Relaxed structures from a DFT study of the perfect screw dislocation in GaP (F-43m)

They can include metastable forms and reference structures, such as a clean host or a free molecule. Learned potentials proposed many of the starting structures, and made any amorphous part.

A clean dipole's atoms and cell (144 Ga and 144 P atoms), relaxed in r2SCAN:
288
Lattice="20.5105 -18.921 1.9273 19.8685 18.921 -1.9273 0 0 7.7104" pbc="T T T"
P 26.77 9.09 -0.777
Ga 13.339 6.606 -0.591
P 13.346 8.966 -0.602
P 17.834 5.905 -0.478
Ga 20.059 6.719 -0.489
P 20.044 9.083 -0.481
Ga 15.565 9.788 -0.495
Ga 22.271 9.9 -0.541
Ga 24.463 13.107 -0.486
P 15.554 12.151 -0.411
P 22.245 12.266 -0.43
Ga 17.769 12.976 -0.356
P 17.717 15.335 -0.16
Ga 19.908 16.171 -0.112
P 37.03 -0.431 0.106
Ga 39.228 0.402 0.147
P 19.853 18.531 0.101
P 3.313 -0.341 0.173
Ga 28.874 0.508 0.151
Ga 26.766 -2.612 0.348
Ga 5.537 0.444 0.339
Ga 34.667 3.466 0.422
P 5.479 2.807 0.515
P 32.438 2.63 0.554
P 9.221 -6.906 0.732
Ga 7.715 3.546 0.693
P 7.718 5.921 0.774
Ga 30.159 6.649 0.79
P 30.167 9.006 0.805
Ga 29.322 -9.067 1.088
P 27.896 6 1.108
Ga 9.962 6.632 1.105
P 9.973 8.993 1.088
P 29.295 -6.666 1.174
Ga 27.903 3.665 1.167
Ga 25.65 9.912 1.204
P 12.262 2.673 1.307
Ga 23.416 6.752 1.338
Ga 12.207 9.767 1.283
P 25.669 12.291 1.308
Ga 31.537 -5.939 1.364
P 10.306 -0.561 1.414
P 25.66 2.876 1.368
P 14.472 5.853 1.369
P 21.187 5.943 1.435
Ga 16.697 6.663 1.44
P 16.685 9.026 1.441
P 23.411 9.12 1.353
P 31.41 -3.544 1.55
Ga 25.591 0.533 1.546
Ga 14.483 3.489 1.458
Ga 21.206 3.578 1.515
Ga 18.908 9.841 1.46
Ga 14.423 12.945 1.507
Ga 21.096 13.027 1.542
P 8.178 -3.713 1.568
P 18.986 2.759 1.56
P 18.88 12.201 1.56
Ga 33.689 -2.812 1.728
P 23.43 -0.36 1.715
P 16.848 -0.426 1.848
Ga 12.45 0.338 1.764
Ga 19.054 0.4 1.78
P 20.966 15.377 1.812
P 4.523 -3.466 1.905
Ga 23.472 -2.737 1.933
P 33.586 -0.456 1.924
P 21.287 -3.547 2.007
Ga 16.921 -2.786 2.047
Ga 35.841 0.358 2.021
Ga 10.338 -2.868 2.064
Ga 2.179 0.437 2.108
P 14.714 -3.612 2.151
P 19.303 -16.159 2.265
Ga 21.522 -15.34 2.307
P 19.2 -6.723 2.259
Ga 14.746 -5.974 2.31
Ga 21.417 -5.898 2.276
P 6.604 -0.239 2.333
P 35.805 2.712 2.318
P 14.786 -13.085 2.445
P 21.505 -12.975 2.385
Ga 17.014 -12.267 2.378
P 17.003 -9.901 2.377
Ga 19.228 -9.084 2.358
Ga 4.355 3.609 2.427
Ga 23.728 -12.156 2.481
P 23.73 -9.792 2.466
Ga 12.531 -9.147 2.536
P 12.529 -6.787 2.489
P 25.989 -6.621 2.51
Ga 25.968 -8.995 2.617
Ga 8.025 -5.962 2.566
Ga 31.295 3.46 2.593
P 31.308 5.825 2.646
P 8.846 2.86 2.694
Ga 29 9.855 2.734
Ga 6.571 -2.539 2.793
Ga 28.938 0.526 2.755
Ga 26.759 -2.541 2.952
Ga 8.75 0.531 2.989
P 29.037 2.853 3.053
P 11.103 5.859 3.101
Ga 26.772 6.748 3.086
P 26.769 9.116 3.095
Ga 28.215 -5.959 3.179
Ga 11.101 3.484 3.151
P 32.716 -6.792 3.256
Ga 24.548 3.617 3.318
P 24.535 5.979 3.256
Ga 13.335 6.641 3.265
P 13.323 9.011 3.253
Ga 22.269 9.886 3.309
Ga 24.48 13.071 3.344
P 26.793 -0.242 3.412
P 15.618 2.705 3.428
P 22.33 2.802 3.449
P 17.827 5.889 3.376
Ga 20.052 6.706 3.365
P 20.043 9.07 3.372
Ga 15.552 9.807 3.361
P 15.528 12.173 3.447
P 22.253 12.247 3.418
Ga 17.845 3.525 3.464
Ga 17.748 12.99 3.504
P 34.903 -3.614 3.593
Ga 22.37 0.441 3.637
Ga 30.528 -2.867 3.681
Ga 37.109 -2.787 3.698
P 20.175 -0.388 3.717
Ga 15.652 0.353 3.725
P 17.675 15.35 3.711
P 24.711 -3.467 3.842
Ga 3.282 -2.735 3.813
P 13.398 -0.461 3.821
Ga 19.886 16.177 3.777
Ga 20.23 -2.748 3.93
P 37.037 -0.427 3.896
P 18.039 -3.584 3.978
Ga 13.5 -2.816 4.018
P 3.24 -0.358 4.031
Ga 32.64 0.338 3.986
Ga 39.243 0.398 3.965
P 19.817 18.538 3.974
P 22.648 -16.124 4.224
Ga 18.165 -15.392 4.21
P 15.876 -6.767 4.228
Ga 18.091 -5.943 4.174
P 28.367 -3.712 4.178
P 11.22 -3.545 4.195
Ga 5.402 0.534 4.201
P 18.146 -13.026 4.298
Ga 20.373 -12.209 4.308
P 20.362 -9.843 4.3
Ga 15.889 -9.129 4.313
P 22.565 -6.657 4.25
Ga 24.782 -5.814 4.307
P 30.496 -0.561 4.33
Ga 34.672 3.492 4.295
P 24.85 -12.955 4.417
Ga 13.668 -12.309 4.406
P 13.671 -9.95 4.419
Ga 22.59 -9.023 4.362
Ga 11.347 -5.94 4.382
P 32.452 2.673 4.448
P 5.471 2.876 4.38
Ga 27.084 -12.194 4.587
P 27.093 -9.837 4.582
P 9.105 -6.666 4.572
Ga 7.713 3.665 4.585
P 7.707 6 4.644
Ga 30.15 6.629 4.606
P 30.156 8.993 4.597
Ga 29.362 -9.222 4.935
P 29.41 -6.905 5.012
P 27.907 5.921 4.966
Ga 9.967 6.646 4.992
P 9.971 9.006 5.003
Ga 27.905 3.546 5.051
Ga 25.626 9.911 5.07
Ga 31.638 -6.119 5.215
P 12.249 2.63 5.185
P 25.669 2.807 5.23
P 14.466 5.839 5.216
Ga 23.402 6.757 5.194
P 23.396 9.117 5.214
Ga 12.208 9.763 5.186
P 25.633 12.271 5.196
Ga 14.477 3.468 5.318
P 21.18 5.941 5.29
Ga 16.694 6.658 5.29
P 16.687 9.025 5.286
Ga 18.913 9.844 5.309
P 31.777 -3.797 5.403
Ga 6.576 -2.613 5.397
Ga 25.727 0.445 5.406
P 18.98 2.759 5.41
Ga 21.199 3.577 5.367
P 18.893 12.208 5.402
Ga 14.415 12.937 5.395
Ga 21.113 13.038 5.387
Ga 33.895 -2.845 5.581
P 16.84 -0.433 5.641
P 23.502 -0.34 5.572
Ga 19.037 0.4 5.599
Ga 8.683 0.505 5.594
P 4.433 -3.517 5.698
P 21.051 15.393 5.662
Ga 23.592 -2.693 5.763
P 33.859 -0.484 5.794
Ga 12.374 0.308 5.83
P 14.696 -3.627 5.916
P 21.372 -3.526 5.866
Ga 16.895 -2.793 5.855
Ga 36.008 0.371 5.88
Ga 2.161 0.435 5.98
P 19.306 -16.164 6.112
P 19.214 -6.71 6.126
Ga 14.735 -5.987 6.135
Ga 21.434 -5.88 6.141
P 6.547 -0.333 6.059
Ga 21.525 -15.347 6.158
P 21.504 -12.984 6.237
Ga 17.02 -12.254 6.239
P 17.011 -9.89 6.243
Ga 19.236 -9.074 6.22
P 35.84 2.715 6.168
P 14.794 -13.065 6.317
Ga 23.731 -12.178 6.333
P 23.719 -9.814 6.315
Ga 12.525 -9.166 6.343
P 12.517 -6.804 6.253
P 25.955 -6.659 6.332
Ga 10.288 -2.944 6.327
Ga 4.351 3.619 6.298
Ga 25.951 -9.024 6.456
P 28.309 -3.719 6.483
P 8.836 2.745 6.492
Ga 31.254 3.486 6.472
P 31.278 5.858 6.505
Ga 8.026 -6.043 6.634
P 30.511 -0.62 6.634
Ga 29.042 9.698 6.592
Ga 28.215 -6.045 6.821
P 10.323 -0.62 6.82
Ga 26.76 6.737 6.913
P 8.121 -3.717 6.974
P 29.026 2.753 6.966
Ga 11.069 3.462 6.988
P 11.103 5.824 6.952
Ga 30.477 -2.944 7.129
P 24.527 5.967 7.095
P 32.709 -6.799 7.202
Ga 24.537 3.611 7.159
P 15.648 2.722 7.288
P 22.319 2.794 7.298
Ga 17.862 3.545 7.32
P 26.737 -0.33 7.396
P 34.886 -3.625 7.541
Ga 22.349 0.432 7.477
Ga 37.085 -2.792 7.602
P 20.137 -0.386 7.555
Ga 32.562 0.308 7.622
Ga 15.818 0.376 7.575
Ga 3.402 -2.695 7.693
P 13.668 -0.479 7.663
P 17.995 -3.573 7.818
P 24.623 -3.516 7.756
Ga 20.206 -2.746 7.752
Ga 13.706 -2.842 7.874
Ga 18.068 -5.934 8.025
P 22.643 -16.122 8.086
Ga 18.183 -15.38 8.063
P 15.847 -6.751 8.082
P 22.576 -6.672 8.108
P 11.588 -3.796 8.052
P 18.157 -13.021 8.151
Ga 20.38 -12.208 8.162
P 20.367 -9.847 8.156
Ga 15.871 -9.117 8.168
Ga 22.593 -9.032 8.217
Ga 11.448 -6.118 8.24
Ga 24.803 -5.85 8.181
P 24.854 -12.941 8.289
Ga 13.648 -12.286 8.267
P 13.64 -9.914 8.278
P 27.087 -9.799 8.446
Ga 27.089 -12.163 8.472

A clean dipole's atoms and cell (144 Ga and 144 P atoms), relaxed in r2SCAN:
288
Lattice="20.5904 -18.9076 1.9785 19.7246 18.9076 -1.8907 0 0 7.7104" pbc="T T T"
P 11.883 8.999 -0.832
Ga 25.301 6.776 -0.56
Ga 14.145 9.651 -0.622
Ga 27.532 9.942 -0.614
P 23.079 5.949 -0.488
Ga 18.59 6.651 -0.498
P 18.582 9.017 -0.461
P 25.297 9.139 -0.5
P 14.185 11.968 -0.536
Ga 20.804 9.842 -0.415
P 20.771 12.205 -0.271
Ga 16.347 12.902 -0.32
Ga 22.985 13.048 -0.264
P 16.361 15.266 -0.045
P 22.837 15.396 0.063
Ga 18.499 16.132 0.051
P 1.878 -0.378 0.304
Ga 4.092 0.442 0.364
P 33.707 -3.791 0.472
Ga 37.703 0.345 0.488
P 4.052 2.807 0.501
P 35.488 -0.495 0.616
P 8.475 -0.265 0.552
Ga 6.26 3.645 0.643
P 6.256 5.998 0.646
P 10.169 -3.515 0.737
Ga 28.497 -2.451 0.837
Ga 10.711 0.441 0.831
Ga 33.165 3.492 0.839
Ga 8.496 6.746 0.804
Ga 10.051 -5.879 0.948
P 10.751 2.793 0.895
P 33.168 5.855 0.893
Ga 30.221 -5.897 1.091
P 30.92 2.805 1.114
P 13.009 5.848 1.142
Ga 10.738 9.799 1.052
Ga 30.899 0.456 1.16
Ga 12.999 3.483 1.194
Ga 28.657 6.75 1.203
Ga 15.246 6.602 1.33
P 28.657 9.117 1.261
P 7.812 -6.591 1.428
P 30.431 -3.547 1.375
P 15.33 -0.495 1.431
P 28.652 -0.187 1.367
P 17.513 2.703 1.417
Ga 26.42 3.641 1.361
P 19.727 5.89 1.434
P 26.418 5.998 1.35
Ga 21.95 6.716 1.445
P 15.244 8.96 1.355
P 24.208 2.808 1.469
Ga 19.736 3.527 1.479
P 21.944 9.081 1.496
Ga 17.462 9.776 1.475
Ga 24.166 9.919 1.456
P 13.501 -3.776 1.626
Ga 17.545 0.343 1.559
Ga 24.244 0.443 1.577
P 17.437 12.138 1.614
P 24.149 12.281 1.611
P 22.03 -0.378 1.66
Ga 19.642 12.973 1.687
P 26.601 -3.453 1.841
P 19.948 -3.574 2.028
Ga 15.604 -2.805 1.97
Ga 22.134 -2.73 1.951
P 19.524 15.326 1.971
Ga 21.699 16.176 2.007
Ga 5.323 -2.679 2.079
P 24.572 -6.628 2.335
Ga 20.075 -5.929 2.273
P 5.194 -0.326 2.3
Ga 0.754 0.408 2.26
P 22.374 -9.828 2.45
P 17.869 -6.762 2.365
Ga 26.796 -5.776 2.376
P 38.861 -0.435 2.363
P 17.944 -16.204 2.512
Ga 20.168 -15.381 2.459
P 20.157 -13.018 2.503
Ga 22.381 -12.191 2.502
Ga 17.892 -9.124 2.484
Ga 24.596 -8.989 2.497
Ga 13.434 -6.042 2.472
Ga 11.498 -2.728 2.524
Ga 7.395 0.483 2.48
Ga 15.68 -12.298 2.641
P 15.678 -9.941 2.649
Ga 34.259 0.282 2.637
P 7.388 2.846 2.578
Ga 36.523 3.446 2.582
P 29.085 -9.799 2.714
P 33.64 -3.772 2.743
P 34.28 2.661 2.718
P 11.194 -6.732 2.811
P 11.847 -0.401 2.806
Ga 9.624 3.588 2.788
P 9.631 5.949 2.771
Ga 11.178 -9.092 2.853
Ga 32.036 6.657 2.856
Ga 11.879 6.658 3.027
P 11.871 9.022 3.019
P 31.33 -6.756 3.051
P 31.982 -0.405 3.058
Ga 29.787 3.583 3.083
P 29.788 5.946 3.092
Ga 33.578 -6.089 3.245
Ga 31.572 -2.742 3.242
P 14.131 2.649 3.173
Ga 14.091 9.807 3.231
Ga 27.55 9.961 3.241
Ga 14.12 0.262 3.255
Ga 27.555 0.49 3.344
P 27.546 2.85 3.263
Ga 16.369 3.442 3.32
P 16.377 5.806 3.263
Ga 25.298 6.794 3.291
P 14.064 12.203 3.316
P 20.86 2.759 3.425
Ga 23.084 3.582 3.396
P 23.078 5.951 3.366
Ga 18.596 6.639 3.358
P 18.592 9.003 3.396
P 25.306 9.158 3.354
Ga 20.809 9.833 3.439
Ga 6.651 -5.781 3.465
P 18.676 -0.437 3.543
P 25.356 -0.324 3.523
Ga 16.296 12.937 3.536
Ga 20.897 0.397 3.56
P 20.776 12.192 3.582
Ga 22.984 13.034 3.58
Ga 25.483 -2.677 3.736
Ga 35.659 -2.838 3.766
P 16.117 15.29 3.778
P 23.29 -3.516 3.873
P 6.544 -3.445 3.935
Ga 18.766 -2.783 3.9
P 22.814 15.38 3.882
Ga 18.351 16.122 3.897
P 16.537 -3.617 4.027
P 21.211 -6.711 4.217
Ga 23.418 -5.864 4.213
P 1.874 -0.377 4.164
Ga 4.084 0.45 4.243
Ga 16.722 -5.971 4.265
Ga 37.681 0.315 4.336
P 21.3 -16.141 4.373
Ga 23.521 -15.32 4.405
P 23.511 -12.953 4.438
Ga 19.027 -12.267 4.44
P 19.023 -9.903 4.404
Ga 21.241 -9.072 4.363
P 28.015 -6.564 4.425
P 35.448 -0.537 4.444
P 8.52 -0.215 4.445
P 4.049 2.814 4.356
P 16.807 -13.099 4.53
Ga 25.731 -12.111 4.521
P 25.737 -9.748 4.459
P 14.49 -6.706 4.487
Ga 6.259 3.65 4.471
Ga 14.52 -9.101 4.562
Ga 27.981 -8.945 4.586
P 10.596 -3.556 4.561
Ga 10.752 0.446 4.707
Ga 33.158 3.482 4.7
P 33.164 5.849 4.746
Ga 8.499 6.755 4.656
P 12.299 -9.885 4.756
Ga 10.149 -5.884 4.804
P 10.771 2.8 4.751
Ga 10.75 9.81 4.92
Ga 30.285 -5.878 4.962
Ga 8.505 -2.504 4.958
Ga 30.881 0.419 5.04
P 30.915 2.779 4.98
Ga 13.011 3.496 5.041
P 13.014 5.859 4.99
Ga 15.25 6.614 5.148
Ga 28.653 6.748 5.053
P 15.248 8.971 5.147
P 28.651 9.11 5.119
Ga 26.414 3.654 5.188
P 26.412 6.004 5.192
P 7.862 -6.562 5.282
P 30.639 -3.541 5.27
P 15.289 -0.538 5.316
P 28.648 -0.286 5.258
P 17.5 2.682 5.285
P 24.208 2.81 5.322
Ga 19.727 3.513 5.339
P 19.72 5.878 5.296
Ga 21.944 6.705 5.302
Ga 17.464 9.786 5.315
Ga 24.153 9.9 5.313
Ga 17.522 0.315 5.429
Ga 24.243 0.446 5.449
P 21.934 9.067 5.355
P 17.443 12.148 5.438
P 22.031 -0.376 5.509
P 24.12 12.255 5.466
Ga 19.651 12.981 5.53
P 26.526 -3.518 5.703
Ga 22.143 -2.731 5.749
P 19.96 -3.58 5.812
P 19.537 15.338 5.775
Ga 5.267 -2.72 5.852
Ga 21.734 16.177 5.851
Ga 15.508 -2.833 6.023
Ga 20.072 -5.932 6.109
Ga 28.6 -2.51 6.073
P 5.223 -0.341 6.143
Ga 0.74 0.392 6.114
P 17.867 -6.767 6.186
P 24.551 -6.65 6.194
Ga 26.77 -5.826 6.234
P 38.836 -0.441 6.22
Ga 20.159 -15.394 6.317
P 22.365 -9.839 6.31
Ga 17.892 -9.129 6.323
Ga 7.398 0.595 6.333
P 17.933 -16.226 6.37
P 20.151 -13.029 6.364
Ga 22.375 -12.202 6.359
P 15.673 -9.943 6.441
Ga 24.585 -9.006 6.356
P 7.373 2.92 6.43
Ga 36.519 3.463 6.436
P 26.85 -12.903 6.466
Ga 15.676 -12.302 6.462
Ga 13.422 -6.099 6.541
Ga 34.28 0.262 6.496
P 29.094 -9.787 6.572
Ga 11.485 -2.786 6.616
P 34.287 2.652 6.573
Ga 9.628 3.597 6.637
P 9.63 5.953 6.625
Ga 11.171 -9.111 6.726
P 11.175 -6.761 6.719
P 11.842 -0.422 6.683
Ga 32.032 6.646 6.712
P 31.364 -6.74 6.942
P 32.016 -0.435 6.926
Ga 29.783 3.596 6.932
P 29.784 5.952 6.945
Ga 11.877 6.645 6.883
P 14.125 2.671 7.027
P 13.52 -3.794 7.08
Ga 14.104 0.292 7.119
P 27.527 2.917 7.105
P 16.361 5.842 7.116
Ga 27.547 0.59 7.174
Ga 16.362 3.47 7.173
Ga 33.602 -6.053 7.314
Ga 6.616 -5.825 7.306
Ga 31.742 -2.787 7.269
P 20.87 2.762 7.28
Ga 23.091 3.586 7.251
Ga 8.33 -2.485 7.446
P 18.702 -0.44 7.398
P 25.37 -0.345 7.375
Ga 20.908 0.403 7.413
Ga 25.388 -2.73 7.606
P 23.198 -3.526 7.736
Ga 18.935 -2.779 7.742
P 6.297 -3.518 7.788
Ga 35.787 -2.806 7.817
P 16.792 -3.64 7.858
P 21.191 -6.709 8.073
Ga 16.778 -6.004 8.121
Ga 23.402 -5.867 8.071
P 21.296 -16.153 8.229
Ga 21.23 -9.069 8.219
Ga 23.518 -15.325 8.263
P 23.509 -12.961 8.294
Ga 19.018 -12.259 8.295
P 19.008 -9.893 8.26
P 25.73 -9.769 8.314
P 14.617 -6.936 8.349
P 27.978 -6.591 8.274
P 16.79 -13.071 8.384
Ga 25.732 -12.134 8.377
Ga 14.575 -9.253 8.42
Ga 27.966 -8.966 8.442
P 12.313 -9.909 8.612
